Relaxed point defects in WZr3N6 (Iba2)

Each is one defect in a periodic cell, named by the atoms that it adds and removes. Nearby atoms may have rearranged, and its site needn't be the most stable one. Unless it was free, the lattice is the bulk crystal's, which may come from another functional.

Zr in place of one N atom (N47W8Zr25, charge -3), loosely relaxed in r2SCAN:
80
Lattice="-10.0283 0 0 0 -10.0339 0 0 0 10.0793" pbc="T T T"
Zr -7.479 -7.908 0.095
Zr -2.514 -7.089 0.076
Zr -2.598 -2.118 0.051
Zr -5.002 -10.004 0.187
Zr -7.688 -2.826 0.189
Zr -0.034 -5.017 0.418
N -9.022 -8.956 1.101
N -8.484 -6.293 1.134
N -3.931 -5.897 1.136
N -6.384 -4.431 1.08
N -3.477 -8.77 1.209
N -1.723 -3.688 1.223
N -1.228 -0.706 1.154
N -6.611 -1.404 1.502
N -6.302 -8.698 1.645
N -1.274 -6.358 1.673
N -3.817 -1.369 1.748
N -8.884 -3.727 1.843
Zr -5.215 -2.965 2.197
Zr -0.359 -2.368 2.363
W -8.026 -0.159 2.371
W -2.342 -10.018 2.469
Zr -9.67 -7.456 2.514
Zr -4.644 -7.325 2.485
W -7.566 -4.971 2.507
W -2.362 -4.884 2.684
Zr -5.333 -0.2 2.853
N -1.332 -8.664 3.425
N -6.247 -6.392 3.461
N -3.713 -3.684 3.473
N -8.79 -1.446 3.536
N -8.552 -8.808 3.831
N -8.907 -5.945 3.85
N -1.087 -4.205 3.824
N -6.598 -3.744 3.794
N -1.653 -1.292 3.81
N -3.374 -6.282 3.876
N -4.071 -9.042 4
Zr -0.052 -10.019 4.689
Zr -5.052 -5.056 4.663
Zr -7.556 -7.189 5.031
Zr -2.599 -7.888 5.099
Zr -2.441 -2.875 5.115
Zr -7.401 -2.196 5.081
Zr -9.939 -5.051 5.509
Zr -4.9 -10.002 5.748
N -6.672 -8.762 6.219
N -1.645 -6.283 6.232
N -8.309 -3.724 6.218
N -3.273 -1.315 6.224
N -1.143 -9.13 6.291
N -6.178 -5.899 6.261
N -3.81 -4.183 6.264
N -8.846 -0.868 6.257
N -8.847 -6.457 6.644
N -1.116 -3.604 6.631
N -6.143 -1.465 6.582
N -3.769 -8.593 6.803
W -7.675 -9.969 7.539
Zr -9.547 -2.602 7.548
Zr -4.512 -2.482 7.53
Zr -5.469 -7.503 7.556
Zr -0.407 -7.446 7.56
W -2.605 -5.069 7.57
W -2.292 -9.991 7.728
W -7.362 -4.945 7.704
N -6.169 -3.665 8.302
N -8.855 -8.762 8.366
N -3.812 -6.32 8.361
N -1.129 -1.327 8.358
N -6.192 -9.115 8.833
N -3.789 -0.825 8.81
N -6.67 -6.263 8.938
N -1.176 -5.891 8.908
N -8.827 -4.225 8.899
N -3.202 -3.696 8.859
N -8.151 -1.316 8.857
N -1.668 -8.74 8.981
Zr -4.941 -4.926 9.684
Zr -9.84 -0.203 9.728

Zr in place of one N atom (N47W8Zr25, charge +2, atomic moments summing to 0.8 μB), loosely relaxed in r2SCAN:
80
Lattice="-10.0283 0 0 0 -10.0339 0 0 0 10.0793" pbc="T T T"
Zr -7.602 -7.847 -0.001
Zr -2.469 -7.11 0.077
Zr -7.545 -2.899 0.056
Zr -10.006 -5.06 0.388
Zr -4.97 -0.013 0.404
N -0.803 -1.194 0.962
N -3.335 -8.77 1.242
N -8.405 -6.313 1.242
N -3.916 -5.958 1.179
N -6.135 -4.084 1.191
N -1.746 -3.783 1.2
N -6.607 -1.262 1.216
N -6.266 -8.663 1.637
N -1.245 -6.361 1.578
N -8.822 -3.673 1.556
N -3.727 -1.355 1.69
Zr -9.914 -9.896 2.254
Zr -4.594 -7.433 2.49
Zr -0.346 -2.726 2.533
Zr -5.406 -2.584 2.511
W -7.176 -10.032 2.637
W -7.433 -5.069 2.618
W -2.537 -4.896 2.581
W -2.786 -9.982 2.705
Zr -9.755 -7.107 2.744
N -6.252 -6.366 3.32
N -1.277 -8.615 3.4
N -3.776 -3.677 3.374
N -8.768 -1.374 3.36
N -8.49 -8.716 3.662
N -1.203 -4.332 3.819
N -1.533 -1.233 3.754
N -3.94 -9.186 3.887
N -3.451 -6.331 3.901
N -8.772 -5.638 3.906
N -6.612 -3.723 3.881
N -6.087 -0.923 3.929
Zr -5.004 -5.042 4.69
Zr -0.037 -0.024 4.903
Zr -7.569 -2.097 4.978
Zr -2.525 -7.88 5.096
Zr -7.537 -7.151 5.114
Zr -2.487 -2.865 5.092
Zr -0.013 -5.014 5.538
Zr -5.007 -0.046 5.563
N -6.756 -8.788 6.239
N -1.681 -6.277 6.223
N -6.147 -5.975 6.218
N -3.823 -4.148 6.242
N -8.254 -3.766 6.238
N -3.419 -1.315 6.163
N -1.18 -9.11 6.336
N -8.863 -0.93 6.295
N -8.844 -6.427 6.642
N -1.135 -3.546 6.557
N -3.854 -8.67 6.707
N -6.21 -1.366 6.827
Zr -5.496 -7.523 7.541
Zr -9.592 -2.543 7.484
Zr -4.522 -2.546 7.545
Zr -0.389 -7.479 7.564
W -2.613 -5.135 7.631
W -7.501 -4.89 7.62
W -2.526 -9.948 7.673
W -7.355 -0.074 7.65
N -3.808 -6.362 8.349
N -1.274 -1.337 8.259
N -6.215 -3.698 8.382
N -8.826 -8.609 8.536
N -8.834 -4.238 8.833
N -6.186 -9.219 8.888
N -1.766 -8.733 8.908
N -1.19 -5.832 8.851
N -3.329 -3.745 8.906
N -8.352 -1.323 8.892
N -3.842 -0.869 8.887
N -6.623 -6.336 8.957
Zr -10.015 -0.091 9.382
Zr -5.039 -5.041 9.702
Zr -2.433 -2.126 10.053

Zr in place of one N atom (N47W8Zr25, charge +4, atomic moments summing to 0.6 μB), loosely relaxed in r2SCAN:
80
Lattice="-10.0283 0 0 0 -10.0339 0 0 0 10.0793" pbc="T T T"
Zr -7.547 -7.768 0.001
Zr -7.47 -2.896 0.022
Zr -2.502 -7.134 0.087
Zr -10.002 -5.083 0.373
Zr -5.033 -0.022 0.351
N -0.87 -1.001 1.088
N -3.376 -8.778 1.2
N -3.923 -5.958 1.184
N -1.716 -3.759 1.167
N -6.593 -1.286 1.187
N -8.479 -6.332 1.266
N -6.153 -4.175 1.255
N -1.272 -6.372 1.539
N -6.222 -8.681 1.579
N -8.794 -3.706 1.604
N -3.749 -1.371 1.643
Zr -4.632 -7.44 2.495
W -2.59 -4.962 2.49
Zr -0.376 -2.792 2.548
Zr -5.418 -2.536 2.513
W -7.159 -9.965 2.605
W -2.822 -9.992 2.608
W -7.412 -4.937 2.559
Zr -9.955 -9.966 2.664
Zr -9.771 -7.066 2.766
N -6.266 -6.36 3.34
N -3.843 -3.728 3.282
N -8.351 -8.624 3.408
N -1.317 -8.589 3.418
N -8.846 -1.447 3.503
N -1.242 -4.433 3.747
N -1.642 -1.307 3.651
N -3.925 -9.168 3.851
N -3.46 -6.334 3.889
N -6.682 -3.722 3.869
N -6.084 -0.933 3.899
N -8.803 -5.712 3.98
Zr -5.032 -5.091 4.673
Zr -2.613 -2.951 4.928
Zr -7.51 -7.159 5.017
Zr -7.574 -2.06 5.004
Zr -2.471 -7.857 5.057
Zr -10.003 -4.878 5.472
Zr -0.643 -0.767 5.515
Zr -4.931 -0.065 5.504
N -0.779 -2.951 5.992
N -3.26 -1.294 6.104
N -6.741 -8.808 6.192
N -1.614 -6.16 6.2
N -6.163 -5.982 6.21
N -3.773 -4.168 6.234
N -8.134 -3.729 6.287
N -1.173 -9.035 6.356
N -8.792 -0.859 6.367
N -3.835 -8.702 6.737
N -8.787 -6.329 6.739
N -6.135 -1.363 6.802
Zr -5.525 -7.574 7.537
W -7.599 -5.023 7.529
W -7.308 -0.139 7.536
Zr -0.369 -7.476 7.584
Zr -4.484 -2.618 7.556
W -2.623 -9.89 7.732
W -2.665 -5.232 7.667
Zr -9.497 -2.552 7.654
N -1.164 -1.313 8.275
N -3.836 -6.43 8.371
N -6.138 -3.618 8.509
N -8.925 -8.459 8.742
N -1.214 -5.828 8.84
N -6.205 -9.191 8.856
N -1.754 -8.741 8.931
N -6.585 -6.331 8.944
N -8.814 -4.221 8.852
N -3.247 -3.778 8.872
N -8.322 -1.279 8.927
N -3.809 -0.899 8.853
Zr -10.002 -0.055 9.5
Zr -5.069 -5.021 9.669
Zr -2.39 -2.104 10.078

Zr in place of one N atom (N47W8Zr25, charge +6, atomic moments summing to 0.7 μB), loosely relaxed in r2SCAN:
80
Lattice="-10.0283 0 0 0 -10.0339 0 0 0 10.0793" pbc="T T T"
Zr -7.501 -7.721 0.038
Zr -7.487 -2.907 0.008
Zr -2.511 -7.132 0.073
Zr -5.021 -0.019 0.324
Zr -10.009 -5.086 0.373
N -0.851 -0.948 1.069
N -3.372 -8.782 1.193
N -3.918 -5.954 1.186
N -1.698 -3.748 1.174
N -6.63 -1.272 1.195
N -8.481 -6.317 1.318
N -6.152 -4.165 1.259
N -1.271 -6.385 1.529
N -6.18 -8.702 1.604
N -8.791 -3.698 1.604
N -3.76 -1.371 1.631
Zr -4.621 -7.436 2.496
W -2.593 -4.988 2.501
Zr -5.407 -2.568 2.509
W -7.124 -10.011 2.576
W -2.851 -9.999 2.595
W -7.399 -4.952 2.553
Zr -0.37 -2.831 2.564
Zr -9.985 -9.986 2.699
Zr -9.804 -7.006 2.816
N -8.415 -8.633 3.2
N -6.26 -6.357 3.342
N -3.832 -3.728 3.274
N -1.317 -8.604 3.415
N -8.863 -1.424 3.537
N -1.638 -1.299 3.642
N -1.225 -4.475 3.742
N -3.933 -9.174 3.84
N -3.442 -6.332 3.886
N -6.666 -3.714 3.871
N -6.093 -0.912 3.88
N -8.781 -5.694 4.011
Zr -5.023 -5.084 4.674
Zr -2.608 -2.95 4.921
Zr -7.488 -7.132 5.049
Zr -7.566 -2.075 5.022
Zr -2.471 -7.853 5.089
Zr -10.001 -4.887 5.492
Zr -0.645 -0.766 5.526
Zr -4.908 -0.06 5.505
N -0.759 -2.948 5.959
N -3.267 -1.298 6.087
N -6.767 -8.811 6.188
N -1.607 -6.176 6.203
N -6.162 -5.99 6.209
N -3.762 -4.171 6.229
N -8.128 -3.731 6.295
N -1.165 -9.032 6.367
N -8.788 -0.86 6.376
N -3.839 -8.697 6.72
N -8.774 -6.335 6.758
N -6.136 -1.374 6.775
Zr -5.525 -7.576 7.543
W -7.593 -5.014 7.544
Zr -4.486 -2.627 7.545
W -7.296 -0.157 7.516
Zr -0.36 -7.465 7.608
Zr -9.5 -2.562 7.646
W -2.627 -9.895 7.726
W -2.666 -5.231 7.662
N -1.18 -1.32 8.236
N -3.839 -6.425 8.368
N -6.142 -3.623 8.505
N -1.219 -5.816 8.837
N -3.812 -0.904 8.841
N -6.226 -9.189 8.852
N -1.783 -8.748 8.924
N -8.992 -8.39 8.925
N -8.815 -4.225 8.853
N -3.248 -3.774 8.87
N -8.327 -1.282 8.92
N -6.571 -6.322 8.952
Zr -0.006 -0.082 9.45
Zr -5.054 -5.01 9.673
Zr -2.397 -2.122 10.071

Zr in place of one N atom (N47W8Zr25, charge -2, atomic moments summing to 0.8 μB), loosely relaxed in r2SCAN:
80
Lattice="-10.0283 0 0 0 -10.0339 0 0 0 10.0793" pbc="T T T"
Zr -7.472 -7.937 0.122
Zr -2.468 -7.134 0.068
Zr -2.592 -2.144 0.071
Zr -5.037 -0.013 0.199
Zr -0.032 -5.036 0.41
N -8.981 -9.083 1.123
N -6.32 -4.484 1.116
N -8.47 -6.317 1.16
N -3.841 -5.837 1.178
N -1.632 -3.712 1.187
N -1.082 -0.889 1.178
N -3.479 -8.828 1.291
N -6.587 -1.348 1.38
N -1.235 -6.398 1.62
N -6.268 -8.674 1.666
N -8.817 -3.639 1.682
N -3.755 -1.401 1.749
Zr -5.244 -2.935 2.216
W -2.231 -10.032 2.393
Zr -9.669 -7.423 2.543
Zr -4.631 -7.329 2.511
W -7.572 -4.932 2.482
Zr -0.424 -2.578 2.548
W -7.927 -0.01 2.5
W -2.512 -4.964 2.622
Zr -5.21 -0.183 2.838
N -1.287 -8.666 3.417
N -3.733 -3.695 3.438
N -8.758 -1.415 3.436
N -6.245 -6.371 3.461
N -1.116 -4.185 3.823
N -6.635 -3.728 3.801
N -8.465 -8.777 3.865
N -3.339 -6.256 3.899
N -8.905 -5.93 3.865
N -1.65 -1.294 3.852
N -4.12 -8.938 4.057
Zr -5.069 -5.034 4.674
Zr -0.063 -0.014 4.689
Zr -7.52 -7.116 5.045
Zr -2.589 -7.905 5.101
Zr -2.453 -2.904 5.091
Zr -7.4 -2.179 5.087
Zr -9.989 -5.004 5.496
Zr -4.944 -9.973 5.746
N -6.704 -8.743 6.242
N -1.631 -6.284 6.208
N -8.337 -3.704 6.202
N -1.161 -9.163 6.272
N -6.154 -5.893 6.271
N -3.837 -4.16 6.265
N -3.242 -1.287 6.262
N -8.84 -0.867 6.252
N -1.148 -3.589 6.641
N -6.155 -1.454 6.6
N -8.817 -6.357 6.743
N -3.776 -8.626 6.85
Zr -0.47 -7.452 7.549
Zr -9.561 -2.54 7.515
W -7.656 -9.925 7.557
Zr -5.462 -7.502 7.583
W -2.621 -5.058 7.577
Zr -4.573 -2.511 7.568
W -2.392 -0.076 7.608
W -7.519 -5.058 7.693
N -8.855 -8.699 8.296
N -3.82 -6.339 8.368
N -6.205 -3.67 8.375
N -1.175 -1.347 8.405
N -6.227 -9.167 8.83
N -3.813 -0.859 8.822
N -6.714 -6.292 8.929
N -1.189 -5.876 8.894
N -8.841 -4.18 8.886
N -3.197 -3.715 8.858
N -8.336 -1.276 8.938
N -1.63 -8.736 8.967
Zr -10.022 -10.004 9.61
Zr -4.941 -4.954 9.653
Zr -7.483 -2.874 10.06

Zr in place of one W atom (N48W7Zr25, charge -2), loosely relaxed in r2SCAN:
80
Lattice="-10.0283 0 0 0 -10.0339 0 0 0 10.0793" pbc="T T T"
Zr -7.514 -7.894 0.036
Zr -2.47 -7.126 0.08
Zr -7.515 -2.918 0.091
Zr -2.497 -2.101 0.079
Zr -4.999 -0.009 0.438
Zr -10.012 -5.01 0.492
N -8.971 -9.005 1.138
N -3.92 -5.985 1.149
N -6.569 -1.321 1.088
N -1.036 -0.995 1.148
N -3.289 -8.765 1.196
N -8.347 -6.268 1.184
N -6.143 -4.126 1.191
N -1.717 -3.76 1.208
N -6.164 -8.579 1.514
N -1.202 -6.398 1.624
N -8.847 -3.614 1.596
N -3.778 -1.386 1.609
Zr -4.581 -7.507 2.42
Zr -9.629 -7.529 2.486
Zr -5.408 -2.5 2.475
Zr -0.382 -2.461 2.491
Zr -7.521 -0.014 2.572
W -2.547 -9.956 2.699
W -7.486 -5.105 2.661
W -2.477 -4.917 2.664
N -1.269 -8.699 3.349
N -6.257 -6.388 3.329
N -3.765 -3.689 3.342
N -8.856 -1.429 3.506
N -3.865 -9.249 3.828
N -8.849 -5.759 3.834
N -1.174 -4.255 3.844
N -1.697 -1.311 3.847
N -3.392 -6.323 3.863
N -6.638 -3.761 3.866
N -6.088 -0.959 3.869
N -8.552 -8.668 3.959
Zr -5.013 -5.042 4.66
Zr -10.024 -0.023 4.667
Zr -2.554 -7.923 5.118
Zr -7.575 -7.135 5.099
Zr -2.504 -2.915 5.116
Zr -7.503 -2.106 5.052
Zr -10.017 -5.011 5.532
Zr -5.071 -0.039 5.508
N -1.15 -9.1 6.243
N -6.718 -8.778 6.209
N -1.702 -6.278 6.231
N -6.116 -5.976 6.203
N -3.921 -4.06 6.217
N -8.316 -3.761 6.242
N -3.311 -1.266 6.23
N -8.908 -0.927 6.272
N -1.173 -3.599 6.646
N -3.845 -8.642 6.65
N -8.859 -6.415 6.657
N -6.207 -1.386 6.717
Zr -0.44 -7.554 7.488
Zr -5.455 -7.52 7.472
Zr -9.584 -2.473 7.491
Zr -4.586 -2.512 7.515
W -7.524 -9.973 7.695
W -2.517 -5.098 7.714
W -7.524 -4.914 7.695
W -2.488 -0.082 7.671
N -8.794 -8.694 8.349
N -1.225 -1.323 8.348
N -3.776 -6.354 8.354
N -6.243 -3.684 8.371
N -6.188 -9.245 8.845
N -1.635 -8.726 8.912
N -6.634 -6.313 8.892
N -1.178 -5.781 8.873
N -8.848 -4.26 8.867
N -3.38 -3.718 8.911
N -8.397 -1.296 8.929
N -3.82 -0.789 8.862
Zr -10.023 -10.02 9.695
Zr -5.03 -5.033 9.703

W in place of one N atom (N47W9Zr24, charge +1), loosely relaxed in r2SCAN:
80
Lattice="-10.0283 0 0 0 -10.0339 0 0 0 10.0793" pbc="T T T"
Zr -2.46 -2.124 0.006
Zr -2.488 -7.078 0.078
Zr -7.56 -2.915 0.055
Zr -9.992 -5.034 0.38
Zr -5.004 -0.024 0.386
N -0.987 -1.062 1.103
N -3.341 -8.774 1.176
N -8.391 -6.279 1.21
N -3.947 -5.99 1.176
N -6.138 -4.079 1.173
N -1.765 -3.782 1.187
N -6.623 -1.275 1.195
N -8.846 -3.626 1.546
N -1.256 -6.346 1.595
N -6.288 -8.685 1.658
N -3.798 -1.369 1.652
W -9.947 -9.953 2.423
W -2.659 -9.994 2.527
Zr -4.589 -7.493 2.501
Zr -0.397 -2.678 2.493
Zr -5.407 -2.582 2.497
W -7.439 -5.106 2.638
W -2.507 -4.918 2.597
W -7.243 -0.037 2.562
Zr -9.737 -7.209 2.652
N -6.244 -6.393 3.317
N -1.19 -8.612 3.417
N -3.777 -3.682 3.367
N -8.797 -1.363 3.422
N -8.532 -8.782 3.73
N -3.872 -9.217 3.836
N -1.189 -4.302 3.813
N -1.433 -1.165 3.771
N -3.428 -6.346 3.882
N -8.781 -5.668 3.86
N -6.607 -3.757 3.88
N -6.128 -0.935 3.899
Zr -4.99 -5.042 4.679
Zr -9.998 -10.004 4.99
Zr -2.489 -7.951 5.021
Zr -7.578 -2.103 4.961
Zr -7.571 -7.193 5.094
Zr -2.474 -2.865 5.086
Zr 0 -5.014 5.521
Zr -4.944 -0.031 5.484
N -3.388 -1.316 6.134
N -6.748 -8.806 6.221
N -1.738 -6.265 6.231
N -6.193 -5.954 6.218
N -3.815 -4.136 6.217
N -8.292 -3.773 6.222
N -1.182 -9.079 6.375
N -8.803 -0.935 6.361
N -8.898 -6.49 6.557
N -1.131 -3.555 6.566
N -3.847 -8.682 6.71
N -6.171 -1.374 6.82
Zr -5.498 -7.563 7.529
Zr -9.611 -2.542 7.549
Zr -4.475 -2.545 7.535
Zr -0.388 -7.476 7.593
W -2.591 -5.181 7.593
W -7.417 -4.874 7.583
W -7.331 -0.16 7.599
W -2.509 -9.934 7.712
N -3.814 -6.365 8.349
N -6.202 -3.68 8.329
N -1.223 -1.311 8.326
N -8.915 -8.515 8.689
N -8.817 -4.239 8.83
N -6.204 -9.184 8.878
N -1.776 -8.725 8.938
N -6.63 -6.308 8.924
N -1.205 -5.804 8.856
N -3.384 -3.728 8.918
N -8.353 -1.275 8.949
N -3.847 -0.839 8.866
Zr -10.021 -0.033 9.572
Zr -5.012 -5.02 9.71
Zr -7.571 -7.814 10.057

W in place of one N atom (N47W9Zr24, charge +3), loosely relaxed in r2SCAN:
80
Lattice="-10.0283 0 0 0 -10.0339 0 0 0 10.0793" pbc="T T T"
Zr -7.554 -2.901 0.039
Zr -2.492 -7.081 0.053
Zr -4.985 -10.016 0.379
Zr -9.99 -5.042 0.366
N -0.869 -1.069 1.049
N -3.353 -8.753 1.192
N -8.429 -6.309 1.173
N -3.927 -5.946 1.163
N -6.136 -4.073 1.179
N -1.751 -3.761 1.184
N -6.623 -1.251 1.194
N -8.829 -3.645 1.534
N -1.256 -6.344 1.573
N -3.74 -1.351 1.64
N -6.28 -8.662 1.656
W -9.907 -9.988 2.36
Zr -4.59 -7.432 2.47
Zr -0.377 -2.709 2.505
Zr -5.383 -2.565 2.485
W -2.747 -9.977 2.635
Zr -9.705 -7.202 2.605
W -7.418 -5.032 2.634
W -2.508 -4.903 2.561
W -7.22 -0.016 2.57
N -1.223 -8.679 3.212
N -6.247 -6.352 3.29
N -3.782 -3.678 3.356
N -8.778 -1.363 3.374
N -8.554 -8.778 3.728
N -1.464 -1.182 3.725
N -3.889 -9.199 3.839
N -8.794 -5.689 3.839
N -1.197 -4.299 3.8
N -6.639 -3.719 3.844
N -3.437 -6.337 3.884
N -6.1 -0.9 3.891
Zr -4.977 -5.04 4.673
Zr -10.009 -10.028 4.941
Zr -7.568 -2.07 4.977
Zr -2.533 -7.895 5.108
Zr -7.571 -7.162 5.07
Zr -2.479 -2.868 5.082
Zr -10.008 -4.996 5.499
Zr -4.974 -0.032 5.528
N -3.379 -1.29 6.14
N -6.748 -8.789 6.222
N -1.713 -6.25 6.213
N -6.175 -5.952 6.197
N -3.823 -4.114 6.215
N -8.271 -3.753 6.201
N -1.163 -9.036 6.318
N -8.811 -0.919 6.328
N -3.838 -8.63 6.647
N -8.869 -6.451 6.559
N -1.13 -3.551 6.565
N -6.179 -1.348 6.814
Zr -5.477 -7.508 7.503
Zr -9.58 -2.543 7.502
Zr -4.487 -2.535 7.518
Zr -0.362 -7.461 7.563
W -2.556 -5.141 7.596
W -7.428 -4.864 7.59
W -7.325 -0.081 7.603
W -2.475 -9.959 7.698
N -3.795 -6.334 8.337
N -6.199 -3.668 8.333
N -1.224 -1.3 8.29
N -8.841 -8.54 8.61
N -1.189 -5.801 8.836
N -8.808 -4.229 8.807
N -6.169 -9.184 8.864
N -1.743 -8.722 8.907
N -6.612 -6.292 8.913
N -3.348 -3.698 8.908
N -8.352 -1.29 8.914
N -3.811 -0.805 8.859
Zr -9.972 -0.039 9.486
Zr -5.001 -5.001 9.689
Zr -7.549 -7.797 10.038
Zr -2.445 -2.102 10.047

W in place of one N atom (N47W9Zr24, charge +5), loosely relaxed in r2SCAN:
80
Lattice="-10.0283 0 0 0 -10.0339 0 0 0 10.0793" pbc="T T T"
Zr -7.506 -2.921 0.021
Zr -2.501 -7.128 0.059
Zr -9.988 -5.057 0.343
Zr -5.033 -0.001 0.357
N -1.725 -3.733 1.148
N -3.37 -8.773 1.166
N -8.483 -6.321 1.219
N -3.927 -5.97 1.169
N -6.148 -4.118 1.208
N -6.652 -1.278 1.168
N -0.897 -0.906 1.19
N -1.282 -6.348 1.526
N -8.816 -3.658 1.523
N -6.254 -8.706 1.625
N -3.774 -1.368 1.609
Zr -4.608 -7.469 2.479
W -2.548 -4.943 2.459
Zr -0.36 -2.77 2.507
Zr -5.403 -2.563 2.466
W -2.764 -10.015 2.552
W -7.397 -4.994 2.626
W -7.236 -0.023 2.557
W -9.979 -9.963 2.737
Zr -9.759 -7.086 2.693
N -6.26 -6.35 3.286
N -3.835 -3.725 3.276
N -8.491 -8.694 3.393
N -1.24 -8.61 3.37
N -8.832 -1.381 3.418
N -1.574 -1.259 3.629
N -1.233 -4.409 3.726
N -3.864 -9.197 3.824
N -6.666 -3.701 3.843
N -3.457 -6.35 3.878
N -8.791 -5.658 3.902
N -6.108 -0.874 3.86
Zr -4.989 -5.082 4.656
Zr -2.595 -2.937 4.912
Zr -7.562 -2.025 4.996
Zr -2.463 -7.857 5.05
Zr -7.558 -7.143 5.091
Zr -9.99 -4.869 5.457
Zr -0.622 -0.722 5.494
Zr -4.931 -0.026 5.478
N -0.786 -2.955 6.009
N -3.232 -1.271 6.096
N -6.725 -8.801 6.18
N -1.639 -6.144 6.189
N -6.161 -5.98 6.184
N -3.765 -4.131 6.203
N -8.12 -3.708 6.235
N -1.142 -9 6.335
N -8.779 -0.865 6.336
N -8.805 -6.335 6.632
N -3.808 -8.68 6.714
N -6.131 -1.348 6.78
Zr -5.508 -7.551 7.518
W -7.467 -4.875 7.528
Zr -4.445 -2.573 7.51
Zr -0.31 -7.438 7.554
Zr -9.517 -2.519 7.64
W -7.302 -0.126 7.567
W -2.6 -9.86 7.732
W -2.639 -5.222 7.652
N -1.144 -1.3 8.347
N -3.812 -6.413 8.354
N -6.16 -3.678 8.376
N -8.875 -8.47 8.729
N -6.178 -9.189 8.844
N -1.209 -5.8 8.821
N -8.808 -4.229 8.802
N -3.8 -0.857 8.839
N -1.712 -8.732 8.928
N -6.54 -6.325 8.94
N -3.278 -3.74 8.869
N -8.313 -1.254 8.92
Zr -9.983 -0.013 9.58
Zr -5.036 -5.019 9.689
Zr -7.508 -7.738 10.064
Zr -2.397 -2.082 10.051

W in place of one N atom (N47W9Zr24, charge +7), loosely relaxed in r2SCAN:
80
Lattice="-10.0283 0 0 0 -10.0339 0 0 0 10.0793" pbc="T T T"
Zr -7.522 -2.936 0.039
Zr -0.226 -4.874 0.285
Zr -4.986 -9.996 0.421
N -9.088 -8.81 1.036
N -0.857 -1.025 1.033
N -3.306 -8.749 1.225
N -3.82 -5.884 1.198
N -1.7 -3.687 1.16
N -6.659 -1.217 1.222
N -6.119 -4.058 1.291
N -1.091 -6.364 1.435
N -6.219 -8.618 1.646
N -8.791 -3.914 1.58
N -3.73 -1.328 1.664
W -9.99 -9.963 2.291
Zr -4.564 -7.384 2.473
Zr -0.329 -2.751 2.544
Zr -5.369 -2.445 2.48
W -2.77 -9.968 2.637
W -7.201 -9.947 2.642
Zr -9.72 -7.208 2.636
W -2.629 -4.888 2.599
W -7.329 -4.812 2.762
N -8.822 -1.255 3.167
N -1.143 -8.681 3.276
N -6.201 -6.256 3.292
N -3.779 -3.639 3.332
N -1.482 -1.212 3.749
N -8.464 -8.796 3.753
N -8.765 -5.728 3.803
N -1.196 -4.253 3.778
N -6.088 -0.791 3.85
N -3.873 -9.129 3.864
N -3.371 -6.262 3.863
N -6.592 -3.624 3.958
Zr -4.944 -5.016 4.747
Zr -0.037 -10.027 5.001
Zr -2.499 -7.846 5.124
Zr -7.494 -7.113 5.087
Zr -2.424 -2.816 5.073
Zr -7.45 -1.998 5.162
Zr -10.023 -4.961 5.447
Zr -5 -9.949 5.551
N -6.639 -8.718 6.187
N -1.671 -6.194 6.175
N -6.125 -5.909 6.232
N -3.817 -4.03 6.226
N -8.231 -3.695 6.235
N -3.282 -1.204 6.227
N -1.12 -8.958 6.258
N -8.842 -0.938 6.289
N -1.099 -3.496 6.505
N -3.786 -8.6 6.724
N -8.781 -6.309 6.668
N -6.177 -1.34 6.685
Zr -5.462 -7.463 7.514
Zr -0.394 -7.387 7.504
Zr -9.626 -2.513 7.523
Zr -4.59 -2.531 7.527
W -2.628 -5.075 7.621
W -7.586 -4.88 7.578
W -2.625 -0.008 7.638
W -7.471 -0.009 7.698
N -8.732 -8.671 8.255
N -1.246 -1.306 8.334
N -3.809 -6.301 8.358
N -6.23 -3.658 8.465
N -1.225 -5.775 8.761
N -8.865 -4.17 8.818
N -6.166 -9.208 8.884
N -1.621 -8.674 8.858
N -3.346 -3.683 8.89
N -8.3 -1.265 8.899
N -3.838 -0.775 8.872
N -6.657 -6.317 9.015
Zr -0.017 -9.944 9.41
Zr -5.042 -4.992 9.707
Zr -7.466 -7.953 9.96
Zr -2.437 -2.086 10.026
Zr -2.442 -7.125 10.067

W in place of one N atom (N47W9Zr24, charge -1), loosely relaxed in r2SCAN:
80
Lattice="-10.0283 0 0 0 -10.0339 0 0 0 10.0793" pbc="T T T"
Zr -10.012 -5.024 0.422
Zr -5.102 -0.117 0.455
N -8.488 -6.319 1.094
N -3.252 -8.723 1.159
N -3.91 -5.942 1.178
N -6.178 -4.311 1.188
N -1.798 -3.746 1.222
N -6.65 -1.351 1.22
N -1.152 -0.864 1.226
N -8.861 -9.124 1.258
N -6.156 -8.628 1.536
N -8.907 -3.511 1.537
N -1.25 -6.374 1.687
N -3.761 -1.317 1.683
W -2.532 -9.86 2.42
W -7.527 -9.686 2.523
Zr -9.65 -7.438 2.525
Zr -4.628 -7.431 2.5
W -7.542 -4.831 2.529
Zr -5.252 -2.612 2.454
Zr -0.567 -2.5 2.518
W -2.413 -4.988 2.584
W -7.825 -2.222 2.796
N -1.205 -8.737 3.417
N -6.218 -6.359 3.396
N -3.755 -3.705 3.452
N -3.865 -9.238 3.77
N -8.876 -5.882 3.798
N -1.192 -4.32 3.835
N -8.407 -8.768 3.918
N -3.406 -6.371 3.912
N -6.667 -3.656 3.929
N -6.367 -0.931 3.86
N -1.463 -1.397 4.031
Zr -5.035 -5.073 4.602
Zr -0.004 -0.116 4.725
Zr -2.53 -7.989 5.01
Zr -7.53 -7.061 5.016
Zr -2.514 -2.918 5.074
Zr -5.004 -0.078 5.388
Zr -9.965 -5.024 5.473
Zr -7.405 -2.21 5.455
N -3.502 -1.382 6.099
N -6.761 -8.741 6.212
N -1.678 -6.332 6.222
N -6.13 -5.95 6.244
N -1.155 -9.208 6.289
N -3.84 -4.26 6.296
N -8.407 -3.8 6.293
N -8.869 -0.936 6.325
N -3.832 -8.734 6.647
N -8.839 -6.432 6.628
N -1.217 -3.687 6.713
N -6.174 -1.252 6.907
W -2.534 -5.041 7.434
W -7.407 -9.874 7.548
Zr -5.387 -7.481 7.529
W -2.459 -9.901 7.646
Zr -0.372 -7.48 7.564
Zr -9.658 -2.51 7.592
Zr -4.526 -2.459 7.602
W -7.478 -4.987 7.679
N -6.204 -3.703 8.29
N -3.787 -6.378 8.401
N -1.244 -1.318 8.388
N -8.841 -8.691 8.489
N -6.181 -9.169 8.843
N -1.747 -8.732 8.901
N -6.638 -6.318 8.899
N -1.111 -5.919 8.89
N -8.83 -4.286 8.863
N -3.346 -3.7 8.931
N -3.857 -0.821 8.873
N -8.499 -1.375 9.025
Zr -4.954 -5.02 9.661
Zr -9.985 -0.084 9.695
Zr -7.495 -2.913 10.012
Zr -7.568 -7.872 10.064
Zr -2.505 -7.03 10.066
Zr -2.539 -2.073 10.067
